Relaxed point defects in Ag2HgGeTeSe3 (Cm)

Each is one defect in a periodic cell, named by the atoms that it adds and removes. Nearby atoms may have rearranged, and its site needn't be the most stable one. Unless it was free, the lattice is the bulk crystal's, which may come from another functional.

Sb in place of one Te atom (Ag12Ge6Hg6SbSe18Te5, charge -1), loosely relaxed in r2SCAN+rVV10:
48
Lattice="8.4717 -4.1739 -6.0052 4.3979 -8.3478 6.0854 -4.3979 -8.3478 -6.0854" pbc="T T T"
Hg 5.829 -12.48 -8.856
Se 4.181 -8.309 -7.897
Sb 3.687 -12.55 -7.21
Ag 4.35 -14.945 -6.154
Ag 4.384 -10.187 -6.15
Ag 0.081 -10.713 -6.012
Ag 4.312 -6.581 -5.962
Se 6.393 -18.97 -4.56
Se 2.168 -14.811 -4.59
Se 6.392 -14.408 -4.598
Se 6.425 -10.578 -4.568
Se 2.19 -10.183 -4.606
Se 2.081 -6.407 -4.581
Se -2.141 -6.078 -4.556
Se 6.408 -5.999 -4.572
Se -2.115 -10.56 -4.547
Hg 1.908 -12.477 -3.171
Ge 6.251 -12.498 -3.159
Hg 6.135 -16.693 -3.127
Ge 10.539 -16.656 -3.128
Ge 1.944 -8.312 -3.135
Hg 6.194 -8.246 -3.104
Hg 1.865 -4.143 -3.053
Hg 10.487 -12.484 -3.025
Ge 6.313 -4.14 -3.019
Se 4.314 -12.53 -1.799
Se 8.631 -8.483 -1.8
Se -0.005 -8.323 -1.817
Se 4.266 -4.156 -1.796
Te -0.298 -12.568 -1.489
Te 3.96 -8.347 -1.457
Te -0.389 -4.19 -1.453
Te 3.938 -16.743 -1.436
Te 8.216 -12.61 -1.431
Ag 0.132 -10.225 -0.072
Ag 4.39 -14.414 -0.015
Ag 4.432 -10.674 0.003
Ag 0.197 -6.524 0.028
Ag 4.499 -6.032 -0.024
Ag 0.2 -1.928 0.05
Ag 0.183 -14.857 0.064
Ag 8.691 -10.329 0.052
Se 2.221 -10.572 1.444
Se 6.489 -10.23 1.513
Se 2.297 -6.068 1.457
Ge 2.117 -4.153 2.883
Ge 6.332 -8.328 2.964
Se 4.406 -8.382 4.345

Sb in place of one Te atom (Ag12Ge6Hg6SbSe18Te5, charge +1), relaxed in r2SCAN+rVV10:
48
Lattice="8.4717 -4.1739 -6.0052 4.3979 -8.3478 6.0854 -4.3979 -8.3478 -6.0854" pbc="T T T"
Hg 5.848 -12.534 -9.038
Se 4.152 -8.442 -7.89
Sb 3.807 -12.526 -7.268
Ag 0.075 -10.713 -6.058
Ag 4.337 -6.596 -6.117
Ag 4.386 -14.89 -5.998
Ag 4.394 -10.144 -6.017
Se 6.384 -19.008 -4.596
Se 2.139 -14.806 -4.583
Se -2.123 -10.587 -4.598
Se 2.167 -10.24 -4.582
Se 2.155 -6.444 -4.603
Se -2.137 -6.108 -4.595
Se 6.392 -6.055 -4.563
Se 6.476 -14.415 -4.533
Se 6.474 -10.616 -4.538
Hg 6.058 -16.756 -3.178
Ge 10.553 -16.725 -3.107
Hg 1.881 -12.523 -3.117
Ge 6.264 -12.516 -3.083
Ge 1.966 -8.327 -3.139
Hg 6.056 -8.311 -3.137
Ge 10.575 -8.303 -3.086
Hg 1.859 -4.191 -3.112
Ge 6.278 -4.17 -3.051
Hg 10.472 -12.533 -3.039
Se -0.016 -8.31 -1.88
Se 4.312 -12.508 -1.76
Se 8.564 -8.248 -1.793
Se 4.265 -4.177 -1.792
Te 3.947 -16.721 -1.413
Te -0.329 -12.537 -1.431
Te 3.927 -8.339 -1.397
Te -0.355 -4.18 -1.439
Te 8.266 -12.528 -1.345
Ag 0.174 -10.148 -0.103
Ag 0.179 -14.855 0.015
Ag 4.442 -14.389 0.009
Ag 8.701 -10.107 -0.03
Ag 0.211 -6.523 -0.042
Ag 4.436 -5.989 0.032
Ag 0.168 -1.881 0.035
Ag 4.432 -10.656 0.051
Se 2.199 -10.624 1.476
Se 6.536 -10.248 1.513
Se 2.236 -6.065 1.51
Ge 6.358 -8.359 2.966
Se 4.413 -8.377 4.311

Sb in place of one Te atom (Ag12Ge6Hg6SbSe18Te5, atomic moments summing to 0.6 μB), relaxed in r2SCAN+rVV10:
48
Lattice="8.4717 -4.1739 -6.0052 4.3979 -8.3478 6.0854 -4.3979 -8.3478 -6.0854" pbc="T T T"
Hg 5.85 -12.536 -9.015
Se 4.159 -8.421 -7.897
Sb 3.774 -12.522 -7.29
Ag 0.091 -10.705 -6.057
Ag 4.338 -6.585 -6.103
Ag 4.385 -14.876 -6.004
Ag 4.395 -10.151 -6.024
Se 6.379 -19.005 -4.598
Se 2.137 -14.805 -4.579
Se -2.111 -10.593 -4.598
Se 2.168 -10.237 -4.576
Se 2.15 -6.442 -4.599
Se -2.128 -6.101 -4.593
Se 6.39 -6.056 -4.569
Se 6.471 -14.419 -4.537
Se 6.473 -10.613 -4.544
Hg 6.077 -16.755 -3.161
Ge 10.546 -16.713 -3.118
Hg 1.88 -12.519 -3.106
Ge 6.262 -12.514 -3.099
Ge 1.956 -8.329 -3.141
Hg 6.08 -8.31 -3.123
Ge 10.567 -8.315 -3.1
Hg 1.855 -4.194 -3.092
Ge 6.274 -4.172 -3.06
Hg 10.475 -12.53 -3.018
Se -0.017 -8.316 -1.871
Se 4.314 -12.512 -1.769
Se 8.574 -8.267 -1.797
Se 4.265 -4.172 -1.796
Te -0.374 -4.174 -1.45
Te 3.937 -16.718 -1.424
Te -0.342 -12.542 -1.445
Te 8.243 -12.528 -1.365
Te 3.92 -8.346 -1.412
Ag 0.174 -10.164 -0.094
Ag 0.183 -14.851 0.036
Ag 4.45 -14.391 0.008
Ag 4.442 -10.661 0.049
Ag 8.7 -10.121 -0.019
Ag 0.216 -6.517 -0.035
Ag 4.451 -5.997 0.021
Ag 0.174 -1.889 0.052
Se 2.208 -10.612 1.471
Se 6.532 -10.249 1.518
Se 2.249 -6.075 1.502
Ge 6.346 -8.354 2.962
Se 4.414 -8.375 4.325

One Se vacancy (Ag12Ge6Hg6Se17Te6), loosely relaxed in r2SCAN+rVV10:
47
Lattice="8.4717 -4.1739 -6.0052 4.3979 -8.3478 6.0854 -4.3979 -8.3478 -6.0854" pbc="T T T"
Hg 5.656 -12.535 -9.287
Se 4.172 -8.449 -7.739
Te 3.706 -12.407 -7.352
Ag 4.458 -14.744 -5.966
Ag 0.143 -10.554 -5.998
Ag 4.14 -6.594 -5.873
Ag 4.348 -10.107 -5.66
Se 6.678 -14.427 -4.681
Se 6.685 -10.74 -4.712
Se 6.343 -18.974 -4.565
Se 2.162 -14.814 -4.584
Se -2.164 -10.57 -4.606
Se -2.15 -6.107 -4.578
Se 6.345 -6.051 -4.526
Se 2.065 -10.106 -4.323
Se 2.001 -6.556 -4.303
Ge 6.4 -12.573 -3.184
Hg 6.19 -8.484 -3.21
Hg 6.234 -16.657 -3.142
Hg 10.527 -12.567 -3.071
Hg 1.996 -12.539 -3.141
Ge 10.545 -8.349 -3.103
Hg 1.905 -4.172 -3.066
Ge 6.177 -4.156 -3.058
Ge 10.486 -16.715 -3.046
Ge 1.7 -8.354 -2.591
Se 4.451 -12.48 -1.828
Se 8.608 -8.228 -1.754
Se 4.282 -4.152 -1.639
Te -0.289 -12.364 -1.486
Te 4.023 -16.62 -1.441
Te 8.3 -12.614 -1.386
Te 4.065 -8.399 -1.42
Te -0.372 -4.347 -1.406
Ag 0.218 -9.739 -0.697
Ag 0.226 -6.987 -0.726
Ag 8.679 -10.199 -0.071
Ag 0.121 -14.704 -0.011
Ag 0.083 -1.962 -0.01
Ag 4.537 -14.287 0.055
Ag 4.369 -6.108 0.118
Ag 4.373 -10.688 0.153
Se 2.066 -10.698 1.416
Se 2.073 -6.062 1.421
Se 6.541 -10.259 1.554
Ge 6.395 -8.345 2.984
Se 4.438 -8.339 4.347

One Se vacancy (Ag12Ge6Hg6Se17Te6), relaxed in HSE06:
47
Lattice="8.4717 -4.1739 -6.0052 4.3979 -8.3478 6.0854 -4.3979 -8.3478 -6.0854" pbc="T T T"
Hg 5.669 -12.533 -9.321
Se 4.208 -8.431 -7.726
Te 3.739 -12.393 -7.411
Ag 4.399 -14.692 -5.968
Ag 0.096 -10.5 -6.006
Ag 4.097 -6.522 -5.875
Ag 4.304 -10.148 -5.657
Se 6.638 -14.417 -4.67
Se 6.656 -10.732 -4.696
Se 2.122 -14.814 -4.563
Se -2.192 -10.584 -4.602
Se -2.191 -6.097 -4.572
Se 6.318 -18.98 -4.533
Se 6.323 -6.052 -4.505
Se 2.036 -10.115 -4.316
Se 1.983 -6.549 -4.287
Ge 6.404 -12.566 -3.182
Hg 6.278 -8.473 -3.172
Hg 6.324 -16.655 -3.123
Hg 2.087 -12.538 -3.131
Ge 10.545 -8.347 -3.1
Hg 2.008 -4.172 -3.051
Ge 6.195 -4.162 -3.058
Ge 10.502 -16.715 -3.045
Ge 1.726 -8.357 -2.614
Se 4.482 -12.485 -1.8
Se 8.637 -8.254 -1.725
Te -0.268 -12.391 -1.565
Se 4.324 -4.155 -1.623
Te 4.049 -16.621 -1.512
Te 8.338 -12.616 -1.461
Te 4.071 -8.398 -1.477
Te -0.34 -4.337 -1.483
Ag 0.182 -9.783 -0.687
Ag 0.179 -6.964 -0.715
Ag 0.057 -14.666 -0.006
Ag 8.631 -10.264 -0.05
Ag 0.04 -2.007 -0.006
Ag 4.494 -14.342 0.062
Ag 4.324 -6.161 0.117
Ag 4.319 -10.622 0.155
Se 2.048 -10.695 1.45
Se 2.059 -6.059 1.454
Se 6.501 -10.262 1.575
Hg 2.147 -8.388 2.943
Ge 6.412 -8.346 2.983
Se 4.469 -8.342 4.351

One Te vacancy (Ag12Ge6Hg6Se18Te5), relaxed in r2SCAN+rVV10:
47
Lattice="8.4717 -4.1739 -6.0052 4.3979 -8.3478 6.0854 -4.3979 -8.3478 -6.0854" pbc="T T T"
Ge 2.178 -12.517 -9.029
Se 4.09 -8.687 -7.925
Ag 4.22 -6.729 -6.263
Ag -0.014 -10.614 -6.098
Ag 8.364 -18.96 -5.956
Ag 8.369 -6.089 -6.021
Ag 4.432 -9.83 -5.671
Ag 4.391 -15.173 -5.643
Se 6.154 -19.054 -4.655
Se -2.289 -10.636 -4.742
Se 2.038 -14.775 -4.634
Se 2.087 -10.268 -4.614
Se 6.187 -5.997 -4.64
Se 6.519 -14.415 -4.477
Se 6.53 -10.627 -4.487
Se 2.175 -6.449 -4.533
Hg -1.75 -8.336 -3.62
Hg 6.02 -16.854 -3.264
Hg 6.079 -8.202 -3.257
Hg 1.929 -12.542 -3.101
Ge 6.254 -12.518 -3.05
Ge 2.051 -8.367 -3.144
Ge 10.538 -8.279 -3.069
Ge 10.506 -16.743 -3.046
Hg 10.46 -12.509 -2.863
Hg 2.041 -4.171 -2.915
Se 8.542 -7.99 -1.83
Se 4.408 -4.144 -1.756
Se 4.295 -12.566 -1.729
Se 0.12 -8.346 -1.747
Te 3.914 -16.632 -1.464
Te -0.33 -12.489 -1.493
Te -0.353 -4.243 -1.486
Te 3.991 -8.46 -1.419
Te 8.197 -12.508 -1.288
Ag 8.55 -9.937 -0.159
Ag 4.349 -6.072 -0.093
Ag 0.224 -10.254 0.012
Ag 0.274 -6.461 0.046
Ag 4.469 -14.414 0.134
Ag 4.428 -10.75 0.132
Se 2.115 -14.374 1.352
Se 2.223 -10.618 1.597
Se 6.524 -10.251 1.554
Se 2.276 -6.065 1.592
Ge 6.326 -8.326 2.93
Se 4.422 -8.327 4.337

One Te vacancy (Ag12Ge6Hg6Se18Te5), relaxed in HSE06:
47
Lattice="8.4717 -4.1739 -6.0052 4.3979 -8.3478 6.0854 -4.3979 -8.3478 -6.0854" pbc="T T T"
Ge 2.193 -12.52 -9.037
Se 4.138 -8.657 -7.905
Ag 4.168 -6.672 -6.258
Ag -0.06 -10.558 -6.108
Ag 8.33 -6.139 -6.001
Ag 8.316 -18.908 -5.949
Ag 4.333 -15.054 -5.684
Ag 4.373 -9.959 -5.714
Se -2.306 -10.6 -4.696
Se 6.124 -19.062 -4.627
Se 1.999 -14.784 -4.605
Se 2.054 -10.267 -4.589
Se 6.158 -5.992 -4.62
Se 6.474 -14.414 -4.471
Se 6.486 -10.626 -4.474
Se 2.144 -6.452 -4.523
Hg -1.708 -8.336 -3.569
Hg 6.123 -16.858 -3.252
Hg 6.178 -8.191 -3.236
Ge 10.532 -16.764 -3.055
Hg 2.028 -12.545 -3.101
Ge 6.28 -12.519 -3.052
Ge 2.072 -8.365 -3.148
Ge 10.557 -8.269 -3.08
Hg 2.136 -4.16 -2.924
Hg 10.556 -12.504 -2.849
Se 8.583 -8.024 -1.809
Se 4.342 -12.549 -1.713
Se 0.159 -8.36 -1.747
Se 4.439 -4.155 -1.718
Te -0.292 -12.497 -1.566
Te -0.304 -4.229 -1.565
Te 3.955 -16.623 -1.533
Te 4.023 -8.46 -1.479
Te 8.231 -12.511 -1.35
Ag 8.501 -9.997 -0.153
Ag 4.283 -6.119 -0.072
Ag 0.155 -10.305 0.01
Ag 0.187 -6.416 0.025
Ag 4.428 -14.447 0.13
Ag 4.358 -10.698 0.152
Se 2.094 -14.414 1.394
Se 2.166 -10.635 1.612
Se 6.487 -10.243 1.562
Se 2.206 -6.054 1.595
Ge 6.341 -8.332 2.935
Se 4.466 -8.33 4.372

Ge in place of one Se atom (Ag12Ge7Hg6Se17Te6, charge -2), relaxed in r2SCAN+rVV10:
48
Lattice="8.4717 -4.1739 -6.0052 4.3979 -8.3478 6.0854 -4.3979 -8.3478 -6.0854" pbc="T T T"
Se 4.232 -8.312 -7.794
Te 4.012 -12.524 -7.718
Ag 4.329 -10.341 -6.113
Ag 4.321 -14.692 -6.043
Ag 4.32 -6.476 -5.975
Ag 0.084 -10.857 -5.824
Ag 8.413 -19.321 -5.683
Se 6.464 -14.338 -4.628
Se -2.225 -10.512 -4.636
Se 6.444 -10.548 -4.579
Se 6.195 -18.936 -4.454
Se 2.181 -14.747 -4.496
Se 2.224 -10.366 -4.464
Se 2.16 -6.482 -4.464
Se 6.414 -6.037 -4.528
Hg -2.413 -7.768 -3.894
Ge 6.236 -12.452 -3.145
Ge -2.254 -12.357 -3.137
Ge 1.983 -8.415 -3.076
Hg 6.301 -16.461 -3.004
Hg 10.463 -12.218 -3.016
Hg 6.235 -8.3 -3.025
Ge 6.239 -4.159 -3.041
Hg 1.917 -4.108 -2.934
Hg 2.039 -12.518 -2.746
Se -0.081 -8.446 -1.962
Se 8.623 -8.282 -1.717
Se 4.454 -12.81 -1.577
Se 4.326 -4.314 -1.642
Te 4.026 -16.951 -1.493
Te -0.454 -4.222 -1.528
Te 8.23 -12.546 -1.439
Te 3.988 -8.455 -1.396
Te -0.311 -12.775 -1.297
Ag 0.141 -6.627 -0.159
Ag 0.24 -10.286 -0.147
Ag 0.091 -1.926 -0.091
Ag 8.612 -10.228 -0.018
Ag 4.319 -10.807 0.064
Ag 4.423 -6.211 0.194
Ag 4.356 -14.876 0.297
Ge 2.097 -13.895 0.76
Se 2.112 -5.915 1.424
Se 6.451 -10.255 1.521
Se 2.194 -10.329 1.572
Ge 2.004 -12.437 2.72
Ge 6.392 -8.34 2.952
Se 4.425 -8.329 4.26

Ge in place of one Se atom (Ag12Ge7Hg6Se17Te6), loosely relaxed in r2SCAN+rVV10:
48
Lattice="8.4717 -4.1739 -6.0052 4.3979 -8.3478 6.0854 -4.3979 -8.3478 -6.0854" pbc="T T T"
Hg 6.227 -12.507 -9.043
Se 4.215 -8.371 -7.859
Te 3.818 -12.597 -7.573
Ag 4.38 -10.307 -6.15
Ag 4.398 -6.511 -6.09
Ag 4.276 -14.835 -5.951
Ag 0.027 -10.682 -5.916
Se -2.296 -10.611 -4.696
Se 2.161 -6.463 -4.674
Se 6.436 -18.943 -4.634
Se 2.031 -14.778 -4.568
Se 2.203 -10.236 -4.624
Se 6.456 -6.081 -4.617
Se 6.396 -14.42 -4.514
Se 6.379 -10.593 -4.503
Ge 1.909 -8.327 -3.181
Ge 6.273 -4.158 -3.196
Ge 10.548 -16.799 -3.123
Hg 6.168 -16.747 -3.068
Hg 1.938 -12.488 -3.124
Ge 6.216 -12.512 -3.09
Ge 10.56 -8.232 -3.066
Hg 1.949 -4.224 -3.15
Hg 10.457 -12.517 -2.954
Hg 6.234 -8.268 -3.012
Se 4.328 -4.06 -1.839
Se 4.293 -12.6 -1.72
Se 8.633 -8.353 -1.689
Ge -0.091 -8.299 -1.735
Te -0.266 -12.079 -1.465
Te 3.928 -8.292 -1.479
Te -0.273 -4.637 -1.497
Te 3.927 -16.764 -1.449
Te 8.189 -12.51 -1.374
Ag 0.06 -14.556 -0.286
Ag 0.083 -2.17 -0.266
Ag 4.39 -10.609 -0.106
Ag 4.4 -5.944 -0.094
Ag 4.371 -14.501 0.084
Ag 8.643 -10.214 0.138
Ag 0.244 -9.793 0.248
Ag 0.244 -6.863 0.307
Se 2.083 -14.443 1.369
Se 6.406 -10.24 1.516
Se 2.336 -10.641 1.582
Se 2.357 -6.03 1.613
Ge 6.32 -8.341 2.961
Se 4.404 -8.364 4.385

Ge in place of one Se atom (Ag12Ge7Hg6Se17Te6, charge -1, atomic moments summing to 0.6 μB), loosely relaxed in r2SCAN+rVV10:
48
Lattice="8.4717 -4.1739 -6.0052 4.3979 -8.3478 6.0854 -4.3979 -8.3478 -6.0854" pbc="T T T"
Hg 6.24 -12.387 -8.996
Se 4.201 -8.335 -7.901
Te 3.808 -12.564 -7.544
Ag 4.365 -10.216 -6.141
Ag 4.515 -6.478 -6.149
Ag 4.28 -14.826 -5.953
Ag 0.052 -10.7 -5.925
Ag 8.886 -11.158 -5.354
Se 2.231 -6.44 -4.764
Se 6.461 -18.954 -4.612
Se -2.222 -10.552 -4.596
Se 2.188 -10.198 -4.575
Se 6.554 -6.095 -4.647
Se 2.035 -14.791 -4.532
Se 6.373 -14.438 -4.466
Se 6.393 -10.603 -4.528
Ge 1.886 -8.215 -3.193
Hg 1.894 -4.27 -3.19
Ge 6.29 -4.18 -3.205
Hg 1.854 -12.47 -3.125
Ge 6.181 -12.507 -3.08
Hg 6.174 -8.272 -3.076
Hg 6.116 -16.786 -2.988
Hg 10.359 -12.622 -3.044
Ge 10.577 -8.224 -3.02
Se 4.32 -4.044 -1.883
Se 4.253 -12.553 -1.724
Se 8.599 -8.333 -1.711
Ge -0.066 -7.926 -1.696
Te 3.916 -8.271 -1.493
Te -0.238 -4.908 -1.513
Te 3.841 -16.757 -1.408
Te 8.159 -12.457 -1.361
Te -0.295 -12.17 -1.387
Ag 0.029 -14.719 -0.347
Ag 0.26 -2.377 -0.278
Ag 4.382 -10.586 -0.051
Ag 4.477 -5.921 -0.144
Ag 4.387 -14.451 0.082
Ag 8.695 -10.143 0.148
Ag 0.076 -9.728 0.075
Se 2.057 -14.433 1.302
Se 2.186 -10.613 1.416
Se 6.431 -10.285 1.515
Se 2.543 -6.023 1.728
Ge 2.086 -12.592 2.819
Ge 6.254 -8.386 2.968
Se 4.325 -8.548 4.371

Ge in place of one Se atom (Ag12Ge7Hg6Se17Te6, charge -1, atomic moments summing to 0.6 μB), loosely relaxed in HSE06:
48
Lattice="8.4717 -4.1739 -6.0052 4.3979 -8.3478 6.0854 -4.3979 -8.3478 -6.0854" pbc="T T T"
Te 4.075 -12.496 -7.872
Se 4.257 -8.231 -7.739
Ag 4.216 -10.364 -6.207
Ag 4.138 -14.571 -6.148
Ag 8.374 -19.216 -6.047
Ag -0.01 -10.774 -5.924
Ag 4.133 -6.369 -5.892
Ag 8.396 -14.788 -5.836
Se 6.323 -10.609 -4.585
Se 6.348 -6.005 -4.583
Se 6.286 -18.934 -4.509
Se 2.081 -14.762 -4.53
Se 6.207 -14.41 -4.512
Se 2.165 -10.273 -4.546
Se -2.13 -10.505 -4.442
Se 1.991 -6.426 -4.414
Hg -1.545 -7.675 -3.264
Ge 6.245 -12.48 -3.125
Hg 10.528 -12.404 -3.107
Ge 2.105 -8.392 -3.091
Hg 6.449 -8.296 -3.142
Ge 6.29 -4.15 -3.083
Hg 6.347 -16.656 -2.961
Hg 2.063 -12.479 -2.97
Hg 1.988 -4.036 -2.89
Se 8.696 -8.306 -1.701
Se 4.369 -4.258 -1.689
Te -0.312 -12.706 -1.558
Se 4.384 -12.606 -1.641
Se 0.271 -8.619 -1.608
Te 3.97 -16.868 -1.511
Te 8.256 -12.537 -1.512
Te 4.162 -8.395 -1.55
Te -0.392 -4.122 -1.486
Ag -0.029 -6.493 -0.16
Ag 8.629 -10.276 -0.008
Ag 4.349 -14.668 0.053
Ag 4.305 -10.63 0.076
Ag 4.318 -6.217 0.121
Ag 0.193 -1.92 0.16
Ge 1.987 -14.313 1.173
Se 2.071 -6.011 1.423
Se 2.14 -10.51 1.518
Se 6.471 -10.247 1.514
Ge 2.053 -12.513 2.836
Ge 6.374 -8.34 2.927
Ge 2.114 -4.117 2.867
Se 4.421 -8.532 4.237

Ge in place of one Se atom (Ag12Ge7Hg6Se17Te6, charge -2), loosely relaxed in HSE06:
48
Lattice="8.4717 -4.1739 -6.0052 4.3979 -8.3478 6.0854 -4.3979 -8.3478 -6.0854" pbc="T T T"
Te 4.011 -12.52 -7.783
Se 4.28 -8.311 -7.774
Ag 4.273 -10.385 -6.103
Ag 4.262 -14.633 -6.035
Ag 4.267 -6.421 -5.975
Ag 0.034 -10.786 -5.839
Ag 8.367 -19.243 -5.678
Se 6.427 -14.347 -4.6
Se 6.4 -10.555 -4.553
Se -2.254 -10.52 -4.618
Se 2.138 -14.762 -4.472
Se 6.375 -6.038 -4.511
Se 6.171 -18.936 -4.411
Se 2.186 -10.37 -4.438
Se 2.13 -6.492 -4.45
Hg -2.335 -7.757 -3.902
Ge -2.251 -12.371 -3.155
Ge 6.261 -12.459 -3.136
Ge 2.002 -8.413 -3.074
Hg 6.38 -16.464 -2.974
Hg 10.574 -12.235 -3.027
Hg 6.332 -8.291 -3.01
Ge 6.245 -4.161 -3.044
Hg 1.997 -4.116 -2.93
Hg 2.099 -12.525 -2.734
Se -0.04 -8.443 -1.939
Se 8.668 -8.285 -1.683
Te 4.049 -16.918 -1.552
Se 4.482 -12.789 -1.571
Se 4.353 -4.305 -1.629
Te -0.411 -4.216 -1.606
Te 8.279 -12.529 -1.499
Te 4.029 -8.457 -1.462
Te -0.305 -12.783 -1.398
Ag 0.186 -10.355 -0.15
Ag 0.073 -6.564 -0.16
Ag 0.051 -1.99 -0.078
Ag 8.569 -10.271 0.011
Ag 4.266 -10.762 0.07
Ag 4.38 -6.258 0.19
Ag 4.334 -14.906 0.299
Ge 2.098 -13.884 0.739
Se 2.093 -5.918 1.435
Se 6.42 -10.266 1.549
Se 2.144 -10.357 1.571
Ge 2.019 -12.454 2.708
Ge 6.405 -8.352 2.959
Se 4.463 -8.333 4.306

Ge in place of one Se atom (Ag12Ge7Hg6Se17Te6), relaxed in HSE06:
48
Lattice="8.4717 -4.1739 -6.0052 4.3979 -8.3478 6.0854 -4.3979 -8.3478 -6.0854" pbc="T T T"
Ge 5.417 -10.813 -10.168
Ge 5.899 -8.57 -9.046
Te 4.043 -12.061 -8.138
Se 4.061 -8.044 -7.619
Ag 4.503 -14.279 -6.574
Ag 8.349 -19.142 -6.138
Ag 4.199 -10.174 -6.1
Ag -0.016 -10.763 -5.892
Ag 8.246 -14.87 -5.707
Ag 4.03 -6.147 -5.736
Se 2.275 -14.801 -4.697
Se 6.37 -10.619 -4.67
Se 6.371 -5.912 -4.662
Se 6.122 -18.801 -4.645
Se 6.066 -14.404 -4.485
Se 2.16 -10.314 -4.508
Se -2.123 -10.599 -4.41
Se 1.916 -6.426 -4.266
Hg 6.508 -8.281 -3.292
Hg 10.52 -12.717 -3.165
Ge 6.22 -12.447 -3.16
Ge 6.16 -4.009 -3.249
Hg 2.094 -12.658 -3.093
Hg -1.126 -7.83 -3.112
Ge 2.268 -8.448 -3.049
Hg 6.195 -16.735 -2.885
Hg 1.896 -3.957 -2.773
Se 8.71 -8.215 -1.771
Se 4.375 -12.473 -1.663
Se 4.37 -4.2 -1.707
Te -0.233 -12.655 -1.59
Te 8.252 -12.497 -1.579
Te 4.34 -8.361 -1.563
Te 3.821 -16.836 -1.419
Se 0.577 -8.705 -1.419
Te -0.501 -4.154 -1.402
Ag 4.8 -14.612 -0.255
Ag 8.43 -10.188 -0.134
Ag 0.135 -6.477 -0.139
Ag 4.255 -10.535 0.143
Ag 4.424 -6.16 0.108
Ag 0.284 -1.874 0.106
Se 2.062 -10.896 1.506
Se 6.434 -10.263 1.549
Se 2.192 -6.179 1.465
Ge 6.36 -8.295 2.866
Ge 2.155 -4.252 2.851
Se 4.405 -8.511 4.172

Se in place of one Ge atom (Ag12Ge5Hg6Se19Te6), relaxed in r2SCAN+rVV10:
48
Lattice="8.4717 -4.1739 -6.0052 4.3979 -8.3478 6.0854 -4.3979 -8.3478 -6.0854" pbc="T T T"
Hg 6.136 -12.462 -8.928
Se 4.213 -8.344 -7.825
Te 3.78 -12.738 -7.485
Ag 4.494 -10.403 -6.321
Ag 0.09 -10.694 -6.055
Ag 4.367 -6.444 -6.081
Ag 4.337 -15.031 -5.845
Ag 8.669 -10.49 -5.707
Se 2.303 -10.347 -4.835
Se 2.069 -6.229 -4.808
Se 2.065 -14.779 -4.572
Se 6.483 -14.445 -4.558
Se -2.089 -10.529 -4.557
Se 6.454 -18.967 -4.526
Se 6.364 -10.591 -4.535
Se -2.151 -6.076 -4.546
Se 6.379 -6.135 -4.518
Hg 1.761 -12.363 -3.274
Se 1.785 -8.241 -3.246
Ge 10.566 -16.662 -3.076
Ge 6.255 -12.528 -3.148
Hg 10.475 -12.412 -3.065
Ge 6.22 -4.192 -3.129
Hg 1.873 -4.149 -3.146
Hg 6.141 -16.681 -3.022
Hg 6.038 -8.352 -2.938
Se 4.26 -12.423 -1.903
Se 8.598 -8.325 -1.803
Se 4.279 -4.215 -1.773
Se -0.032 -8.171 -1.522
Te -0.31 -4.17 -1.459
Te 3.915 -16.685 -1.394
Te -0.297 -12.568 -1.446
Te 8.237 -12.483 -1.437
Te 3.799 -8.647 -1.348
Ag 4.531 -6.283 -0.249
Ag 4.309 -14.223 -0.106
Ag 0.237 -10.264 -0.057
Ag 0.207 -14.928 0.034
Ag 8.854 -10.161 -0.024
Ag 0.175 -1.908 0.093
Ag 4.598 -10.936 0.209
Se 2.297 -10.585 1.492
Se 6.661 -10.191 1.52
Se 2.415 -5.987 1.486
Ge 2.122 -4.1 2.926
Ge 6.344 -8.31 2.96
Se 4.407 -8.417 4.313

Se in place of one Ge atom (Ag12Ge5Hg6Se19Te6, charge -2), loosely relaxed in r2SCAN+rVV10:
48
Lattice="8.4717 -4.1739 -6.0052 4.3979 -8.3478 6.0854 -4.3979 -8.3478 -6.0854" pbc="T T T"
Hg 5.991 -12.647 -8.5
Se 4.308 -8.312 -7.732
Te 3.563 -12.213 -7.319
Ag -0.301 -10.896 -6.266
Ag 4.273 -14.571 -6.16
Ag 4.497 -6.623 -5.667
Ag 8.532 -14.573 -5.636
Ag 4.471 -9.865 -5.595
Se 1.961 -6.242 -5.221
Se 1.923 -10.215 -5.008
Se 6.356 -18.92 -4.531
Se 2.161 -14.714 -4.491
Se 6.252 -14.477 -4.424
Se 6.587 -10.577 -4.361
Se -2.183 -10.539 -4.436
Se -2.225 -6.219 -4.387
Se 6.635 -6.1 -4.399
Se 1.085 -8.242 -3.718
Hg 1.876 -4.516 -3.288
Hg 2.126 -12.14 -3.192
Ge 6.303 -12.507 -3.056
Ge 6.18 -4.169 -3.136
Hg 6.241 -16.744 -2.887
Te 3.834 -8.255 -2.297
Hg 6.503 -8.291 -2.256
Se 4.215 -4.458 -1.846
Se 4.381 -12.194 -1.703
Te 8.404 -12.723 -1.496
Te -0.106 -12.493 -1.523
Se -0.088 -8.559 -1.509
Se 8.997 -8.448 -1.461
Te -0.233 -4.314 -1.465
Te 3.895 -16.725 -1.384
Ag 3.926 -14.235 -0.209
Ag 4.554 -9.809 -0.187
Ag 4.734 -6.774 -0.191
Ag 0.221 -1.974 -0.073
Ag 0.159 -14.777 0.052
Ag 8.529 -10.577 0.155
Ag 0.258 -6.611 0.165
Se 2.494 -6.023 1.345
Se 2.394 -10.712 1.393
Se 6.384 -10.252 1.582
Hg 2.086 -8.321 2.752
Ge 2.153 -12.544 2.944
Ge 6.368 -8.303 2.947
Ge 2.282 -4.201 2.9
Se 4.429 -8.336 4.319
